Relaxed structures from a DFT study of Ta(NtBu)(NEt2)3 adsorbed on hydroxylated monoclinic ZrO2(-111), with 4.5 bridging OH per nm²

They can include metastable forms and reference structures, such as a clean host or a free molecule. Learned potentials proposed many of the starting structures, and made any amorphous part.

A slab (C16H55N4O104TaZr48), relaxed in r2SCAN+rVV10 with the first 60 atoms held:
228
Lattice="14.6517 0 0 -6.0015 12.1076 0 0 0 34" pbc="T T F"
H 1.131 1.659 5
H 8.457 1.659 5
H -1.87 7.713 5
H 5.456 7.713 5
H 4.787 4.628 5.131
H 12.113 4.628 5.131
H 1.786 10.682 5.131
H 9.112 10.682 5.131
O 1.123 2.537 5.399
O 8.449 2.537 5.399
O -1.877 8.591 5.399
O 5.449 8.591 5.399
O -1.787 4.908 5.664
O 5.539 4.908 5.664
O -4.788 10.962 5.664
O 2.538 10.962 5.664
O 6.414 1.026 6.315
O 13.74 1.026 6.315
O 3.413 7.08 6.315
O 10.739 7.08 6.315
O 4.381 2.537 6.561
O 11.707 2.537 6.561
Zr -0.782 3.188 6.647
Zr 6.544 3.188 6.647
O 0.921 4.54 6.63
O 8.247 4.54 6.63
O 1.38 8.591 6.561
O 8.706 8.591 6.561
Zr -3.783 9.241 6.647
Zr 3.543 9.241 6.647
O -2.079 10.593 6.63
O 5.247 10.593 6.63
Zr 4.558 0.379 7.045
Zr 11.884 0.379 7.045
Zr 1.557 6.433 7.045
Zr 8.883 6.433 7.045
Zr 2.424 2.998 7.1
Zr 9.75 2.998 7.1
Zr -0.577 9.052 7.1
Zr 6.749 9.052 7.1
O 2.529 0.853 7.176
O 9.855 0.853 7.176
O -0.472 6.906 7.176
O 6.854 6.906 7.176
Zr 0.635 0.092 7.404
Zr 7.96 0.092 7.404
Zr -2.366 6.146 7.404
Zr 4.96 6.146 7.404
O 3.163 4.921 7.742
O 10.489 4.921 7.742
O 0.162 10.975 7.742
O 7.488 10.975 7.742
O 0.56 2.258 8.026
O 7.886 2.258 8.026
O -2.441 8.312 8.026
O 4.885 8.312 8.026
O -1.381 4.368 8.24
O 5.945 4.368 8.24
O -4.381 10.422 8.24
O 2.944 10.422 8.24
O 4.812 0.685 8.985
O 12.13 0.679 8.987
O 9.123 6.736 8.989
O 1.813 6.754 8.976
O 2.861 2.837 9.306
O 10.195 2.841 9.315
O -0.139 8.903 9.315
O 7.19 8.888 9.325
O 0.37 0.149 9.549
O 7.698 0.154 9.542
O -2.631 6.206 9.541
O 4.695 6.208 9.547
Zr 2.817 4.998 9.836
Zr 10.154 4.997 9.839
Zr 7.151 11.04 9.845
Zr -0.176 11.054 9.848
O 0.892 4.304 9.976
O 8.225 4.309 10
O -2.105 10.369 10.003
O 5.223 10.355 10.008
Zr 0.942 2.165 10.166
Zr 8.267 2.163 10.155
Zr -2.069 8.222 10.168
Zr 5.272 8.204 10.195
Zr -1.087 4.771 10.259
Zr 6.24 4.779 10.265
Zr -4.094 10.817 10.264
Zr 3.242 10.819 10.258
O -1.042 2.619 10.431
O 6.287 2.616 10.435
O -4.051 8.674 10.43
O 3.285 8.666 10.454
Zr 4.352 1.931 10.57
Zr 11.681 1.933 10.579
Zr 1.341 7.995 10.569
Zr 8.661 7.974 10.607
O 2.489 0.727 10.883
O 9.812 0.723 10.879
O -0.525 6.787 10.877
O 6.815 6.768 10.911
O 4.3 4.07 11.073
O 11.643 4.085 11.109
O 8.633 10.132 11.12
O 1.315 10.151 11.102
O 12.701 0.188 11.436
O 2.275 6.227 11.416
O 9.73 6.247 11.434
O 5.376 0.198 11.451
O 1.272 2.589 12.192
O 8.602 2.584 12.185
O -1.736 8.642 12.19
O 5.631 8.662 12.21
O 6.61 4.627 12.388
O -0.685 4.673 12.388
O -3.707 10.727 12.396
O 3.625 10.731 12.403
O 4.041 2.023 12.686
O 11.351 2.003 12.687
O 8.344 8.041 12.711
O 1.018 8.084 12.684
O 4.585 6.12 12.916
Zr 2.227 0.779 13.019
Zr 9.575 0.76 13.02
Zr -0.763 6.836 13.017
Zr 6.528 6.762 13.107
O 0.341 0.028 13.249
O 7.655 0.061 13.225
O -2.645 6.079 13.247
Zr 12.107 3.926 13.321
Zr 4.72 3.971 13.263
Zr 2.625 6.587 13.333
Zr 1.758 10.009 13.32
Zr 9.083 9.971 13.33
Zr 5.633 0.534 13.39
Zr 12.965 0.494 13.37
Zr 9.984 6.551 13.367
Zr 7.985 3.719 13.743
O -1.049 2.397 13.793
Zr 0.642 3.763 13.785
O -4.044 8.457 13.785
O 3.258 8.475 13.797
Zr -2.359 9.815 13.774
Zr 5 9.799 13.762
O 7.137 10.464 13.849
O 6.251 2.449 13.922
O 2.821 4.447 13.886
O 10.187 4.371 13.904
O -0.191 10.484 13.878
O 8.161 5.828 14.017
O 0.771 5.92 14.115
O -2.23 11.976 14.112
O 5.106 11.954 14.118
O 5.969 8.05 14.733
O 1.656 2.034 14.752
O 8.996 2.01 14.764
O 5.904 4.862 14.826
O -1.345 8.093 14.762
O -1.237 4.396 15.033
O -4.264 10.453 15.038
O 2.993 10.49 15.043
H 9.786 2.361 15.191
H 2.412 2.303 15.285
H -0.576 8.398 15.256
H -1.236 5.283 15.412
H -4.282 11.341 15.413
H 2.956 11.376 15.423
H 5.771 7.673 15.602
H 5.671 4.799 15.767
H 4.506 2.735 15.852
H 8.378 7.621 15.888
H 8.667 4.845 16.117
H 9.885 6.733 16.227
H 3.718 8.342 16.153
H 3.675 6.59 16.304
H 2.614 4.285 16.574
C 9.158 7.446 16.632
H 4.88 10.16 16.652
H 9.692 8.381 16.808
H 6.554 9.57 16.801
H 3.894 1.414 16.872
C 4.527 2.306 16.857
C 3.671 7.525 16.878
H 1.529 7.636 16.899
H 5.56 2.005 17.047
H 7.607 3.779 17.058
C 8.355 4.571 17.137
H 9.933 3.134 17.443
C 5.671 9.891 17.359
H 1.949 2.924 17.509
C 2.628 3.781 17.545
C 2.349 7.647 17.623
N 4.876 7.514 17.717
N 7.708 5.717 17.767
C 4.057 3.338 17.887
C 9.57 4.057 17.899
N 4.93 4.485 17.865
H 10.395 4.772 17.887
C 8.553 6.904 17.92
H 5.924 10.8 17.909
H 2.279 8.583 18.181
H 2.253 4.478 18.295
H 2.197 6.817 18.313
C 5.193 8.812 18.326
Ta 5.856 5.912 18.434
H 7.943 7.696 18.381
H 9.357 6.701 18.642
H 9.313 3.844 18.939
H 4.318 9.186 18.878
H 5.964 8.651 19.09
H 3.445 1.812 19.315
C 4.084 2.698 19.281
H 5.103 2.405 19.54
H 3.323 5.719 19.92
H 3.732 3.408 20.031
N 6.004 5.99 20.44
H 8.09 6.138 20.407
H 3.619 7.371 20.471
H 7.532 3.718 20.745
C 3.579 6.328 20.791
C 7.301 5.837 21.099
C 4.901 5.888 21.387
H 2.772 6.219 21.518
C 7.589 4.418 21.582
H 4.801 4.859 21.763
H 8.59 4.357 22.016
H 7.35 6.532 21.951
H 6.877 4.096 22.343
H 5.132 6.514 22.262

A slab (H16O104Zr48), relaxed in r2SCAN+rVV10 with the first 60 atoms held:
168
Lattice="14.6517 0 0 -6.0015 12.1076 0 0 0 27" pbc="T T F"
H 1.131 1.659 5
H 8.457 1.659 5
H -1.87 7.713 5
H 5.456 7.713 5
H 4.787 4.628 5.131
H 12.113 4.628 5.131
H 1.786 10.682 5.131
H 9.112 10.682 5.131
O 1.123 2.537 5.399
O 8.449 2.537 5.399
O -1.877 8.591 5.399
O 5.449 8.591 5.399
O -1.787 4.908 5.664
O 5.539 4.908 5.664
O -4.788 10.962 5.664
O 2.538 10.962 5.664
O 6.414 1.026 6.315
O 13.74 1.026 6.315
O 3.413 7.08 6.315
O 10.739 7.08 6.315
O 4.381 2.537 6.561
O 11.707 2.537 6.561
Zr -0.782 3.188 6.647
Zr 6.544 3.188 6.647
O 0.921 4.54 6.63
O 8.247 4.54 6.63
O 1.38 8.591 6.561
O 8.706 8.591 6.561
Zr -3.783 9.241 6.647
Zr 3.543 9.241 6.647
O -2.079 10.593 6.63
O 5.247 10.593 6.63
Zr 4.558 0.379 7.045
Zr 11.884 0.379 7.045
Zr 1.557 6.433 7.045
Zr 8.883 6.433 7.045
Zr 2.424 2.998 7.1
Zr 9.75 2.998 7.1
Zr -0.577 9.052 7.1
Zr 6.749 9.052 7.1
O 2.529 0.853 7.176
O 9.855 0.853 7.176
O -0.472 6.906 7.176
O 6.854 6.906 7.176
Zr 0.635 0.092 7.404
Zr 7.96 0.092 7.404
Zr -2.366 6.146 7.404
Zr 4.96 6.146 7.404
O 3.163 4.921 7.742
O 10.489 4.921 7.742
O 0.162 10.975 7.742
O 7.488 10.975 7.742
O 0.56 2.258 8.026
O 7.886 2.258 8.026
O -2.441 8.312 8.026
O 4.885 8.312 8.026
O -1.381 4.368 8.24
O 5.945 4.368 8.24
O -4.381 10.422 8.24
O 2.944 10.422 8.24
O 4.819 0.693 8.988
O 12.135 0.675 8.986
O 9.125 6.737 8.995
O 1.815 6.761 8.97
O 2.864 2.838 9.307
O 10.199 2.841 9.308
O -0.145 8.911 9.313
O 7.193 8.884 9.331
O 7.695 0.154 9.537
O -2.635 6.207 9.541
O 4.696 6.208 9.544
O 0.375 0.145 9.555
Zr 2.817 5.004 9.836
Zr 10.153 4.998 9.841
Zr 7.153 11.031 9.847
Zr -0.182 11.062 9.854
O 0.892 4.304 9.967
O 8.226 4.307 9.992
O 5.225 10.35 10.008
O -2.109 10.375 10.005
Zr 8.27 2.152 10.126
Zr 0.947 2.166 10.164
Zr -2.075 8.226 10.168
Zr 5.272 8.197 10.21
Zr -1.084 4.775 10.253
Zr 6.244 4.788 10.27
Zr -4.096 10.814 10.271
Zr 3.244 10.812 10.252
O -1.038 2.62 10.428
O -4.055 8.67 10.436
O 6.299 2.619 10.45
O 3.283 8.663 10.46
Zr 4.358 1.939 10.575
Zr 11.688 1.93 10.572
Zr 1.333 8.003 10.563
Zr 8.651 7.964 10.621
O 2.499 0.732 10.891
O 9.824 0.709 10.861
O -0.535 6.797 10.874
O 6.818 6.768 10.917
O 4.306 4.072 11.067
O 11.647 4.084 11.101
O 8.632 10.121 11.136
O 1.311 10.161 11.099
O 12.713 0.186 11.434
O 2.236 6.23 11.401
O 5.379 0.212 11.469
O 9.71 6.23 11.455
O 8.646 2.572 12.141
O 1.279 2.589 12.186
O -1.739 8.652 12.192
O 5.635 8.673 12.214
O 6.637 4.639 12.401
O -0.688 4.681 12.377
O -3.7 10.732 12.399
O 3.612 10.728 12.398
O 11.357 1.995 12.677
O 4.078 2.052 12.701
O 8.328 8.014 12.743
O 1.021 8.103 12.68
O 4.572 6.156 12.784
Zr 9.599 0.734 13.005
Zr 2.231 0.792 13.022
Zr -0.776 6.851 13.015
Zr 6.507 6.766 13.148
O 7.649 0.105 13.212
O 0.356 0.026 13.268
Zr 12.126 3.922 13.3
Zr 4.723 4.027 13.261
O -2.655 6.08 13.258
Zr 2.616 6.603 13.311
Zr 1.748 10.028 13.323
Zr 9.089 9.964 13.343
Zr 12.98 0.489 13.367
Zr 5.64 0.59 13.405
Zr 9.962 6.543 13.391
Zr 8.084 3.699 13.663
O -1.039 2.398 13.764
Zr 0.652 3.785 13.772
O 10.183 4.359 13.848
O 2.796 4.472 13.824
O -4.05 8.447 13.781
O 3.254 8.472 13.83
Zr -2.351 9.836 13.777
Zr 4.988 9.798 13.773
O 7.145 10.455 13.847
O -0.193 10.532 13.866
O 6.244 2.594 14.036
O 8.138 5.793 14.122
O 0.759 5.94 14.102
O -2.217 12.009 14.111
O 5.12 11.951 14.109
O 9.017 1.996 14.733
O 1.67 2.069 14.75
O 5.551 5.272 14.835
O -1.34 8.114 14.75
O 5.912 8.09 14.78
O -1.228 4.387 15.016
O -4.224 10.448 15.026
O 2.998 10.522 15.017
H 9.786 2.286 15.234
H 2.419 2.328 15.295
H -0.595 8.366 15.305
H -1.236 5.268 15.409
H 5.421 7.531 15.393
H -4.241 11.324 15.428
H 2.966 11.395 15.424
H 6.085 4.938 15.562
